Relaxed structures: Fm-3m TaC(100) on P63/mmc AuSn(10-11)

3 cells of TaC(100) on 1 of AuSn(10-11), with [001] along [1-210]; the film is strained by +0.7% and −2.7% in the plane and +0.5% along its normal. The learned potential PET-MAD placed the film on the substrate, for up to three pairs of terminations. DFT then relaxed up to 6 Å on each side of the interface, with the rest of the substrate held and the rest of the film rigid, and the same atoms of each slab alone.

The interface (8 Au, 18 C, 8 Sn and 18 Ta atoms), relaxed in r2SCAN+rVV10:
52
Lattice="4.3343 0 0 -2.1671 6.7296 0 0 0 38.4" pbc="T T F"
Sn 2.171 1.294 7.163
Au 0.009 3.176 7.47
Sn 2.177 4.809 7.54
Au 0.001 0.571 8.887
Sn 0.002 3.061 10.268
Au 2.168 4.897 10.451
Sn 2.17 0.035 10.662
Au 2.167 2.542 12.036
Sn 2.166 5.108 13.322
Au 2.172 0.223 13.598
Sn 0.006 2.037 13.809
Au -0.015 4.55 15.069
Sn 2.162 0.5 16.372
Au -0.017 2.363 16.861
Sn 2.151 4.043 16.866
Au 2.161 6.535 17.89
C 2.168 2.273 19.935
C 0.002 4.529 19.95
C 0.003 0.05 20.046
Ta 0.002 2.319 20.01
Ta 2.169 4.494 20.044
Ta 2.169 0.036 20.074
C 2.17 0.033 22.191
Ta 0.003 0.051 22.239
C 0.003 2.273 22.168
Ta 2.17 2.3 22.228
Ta 0.002 4.489 22.233
C 2.169 4.533 22.189
Ta 2.17 0.034 24.425
Ta 0.003 2.287 24.417
Ta 2.17 4.521 24.419
C 0.003 0.038 24.474
C 2.169 2.277 24.479
C 0.003 4.527 24.48
Ta 0.003 0.037 26.699
C 2.17 0.037 26.699
C 0.003 2.28 26.699
Ta 2.17 2.28 26.699
Ta 0.003 4.524 26.699
C 2.17 4.524 26.699
Ta 2.169 0.039 28.875
Ta 0.002 2.282 28.875
Ta 2.169 4.526 28.875
C 0 0.039 28.953
C 2.167 2.282 28.953
C 0 4.526 28.953
Ta 0.005 0.043 31.017
Ta 2.172 2.286 31.017
Ta 0.005 4.53 31.017
C 2.172 0.042 31.251
C 0.005 2.285 31.251
C 2.172 4.528 31.251

The strained slab of Fm-3m TaC(100) alone (18 C and 18 Ta atoms), relaxed in r2SCAN+rVV10:
36
Lattice="4.3343 0 0 -2.1671 6.7296 0 0 0 25.6" pbc="T T F"
C 0.015 0.029 7.124
C 2.182 2.273 7.124
C 0.015 4.516 7.124
Ta 2.182 0.03 7.33
Ta 0.015 2.273 7.33
Ta 2.182 4.516 7.33
C 2.182 0.03 9.414
C 0.015 2.273 9.414
C 2.182 4.516 9.414
Ta 0.015 0.029 9.465
Ta 2.182 2.273 9.465
Ta 0.015 4.516 9.465
Ta 2.182 0.03 11.632
Ta 0.015 2.273 11.632
Ta 2.182 4.516 11.632
C 0.014 0.03 11.696
C 2.182 2.273 11.696
C 0.014 4.516 11.696
Ta 0.014 0.029 13.915
C 2.182 0.029 13.915
C 0.014 2.272 13.915
Ta 2.182 2.272 13.915
Ta 0.014 4.516 13.915
C 2.182 4.516 13.915
Ta 2.18 0.031 16.092
Ta 0.013 2.275 16.092
Ta 2.18 4.518 16.092
C 0.012 0.031 16.17
C 2.179 2.275 16.17
C 0.012 4.518 16.17
Ta 0.017 0.035 18.233
Ta 2.184 2.279 18.233
Ta 0.017 4.522 18.233
C 2.184 0.034 18.467
C 0.017 2.277 18.467
C 2.184 4.52 18.467

The interface (8 Au, 18 C, 8 Sn and 18 Ta atoms), relaxed in r2SCAN+rVV10:
52
Lattice="4.3343 0 0 -2.1671 6.7296 0 0 0 38.4" pbc="T T F"
Au -0.002 5.425 6.957
Sn 2.167 1.193 7.751
Au 0 2.871 8.066
Sn 2.166 4.655 8.401
Au -0.004 0.54 9.654
Sn 0.001 3.048 10.982
Au 2.167 4.888 11.199
Sn 2.166 0.018 11.432
Au 2.167 2.542 12.755
Sn 2.167 5.127 14.072
Au 2.177 0.241 14.403
Sn 0.001 2.074 14.471
Au -0.007 4.574 15.852
Au 0.007 1.982 17.278
Sn 2.175 0.293 17.376
Sn 2.165 3.83 17.425
C 2.187 1.903 20.244
C 0.02 4.151 20.223
C 2.187 6.382 20.224
Ta 0.02 1.897 20.282
Ta 2.187 4.152 20.331
Ta 0.021 6.38 20.326
C 0.021 1.905 22.445
Ta 2.188 1.893 22.49
Ta 0.021 4.146 22.508
C 2.188 4.141 22.48
C 0.021 6.388 22.47
Ta 2.189 6.392 22.508
Ta 0.022 1.902 24.683
Ta 2.189 4.151 24.695
Ta 0.022 6.386 24.691
C 2.189 1.903 24.753
C 0.021 4.143 24.758
C 2.189 6.391 24.758
C 0.022 1.902 26.977
Ta 2.189 1.902 26.977
Ta 0.022 4.146 26.977
C 2.189 4.146 26.977
C 0.022 6.389 26.977
Ta 2.189 6.389 26.977
Ta 0.021 1.905 29.154
C 2.186 1.904 29.232
C 0.019 4.148 29.232
Ta 2.188 4.148 29.154
Ta 0.021 6.391 29.154
C 2.186 6.391 29.232
Ta 2.191 1.908 31.296
Ta 0.024 4.152 31.296
Ta 2.191 6.395 31.296
C 0.024 1.907 31.529
C 2.191 4.15 31.529
C 0.024 6.393 31.529
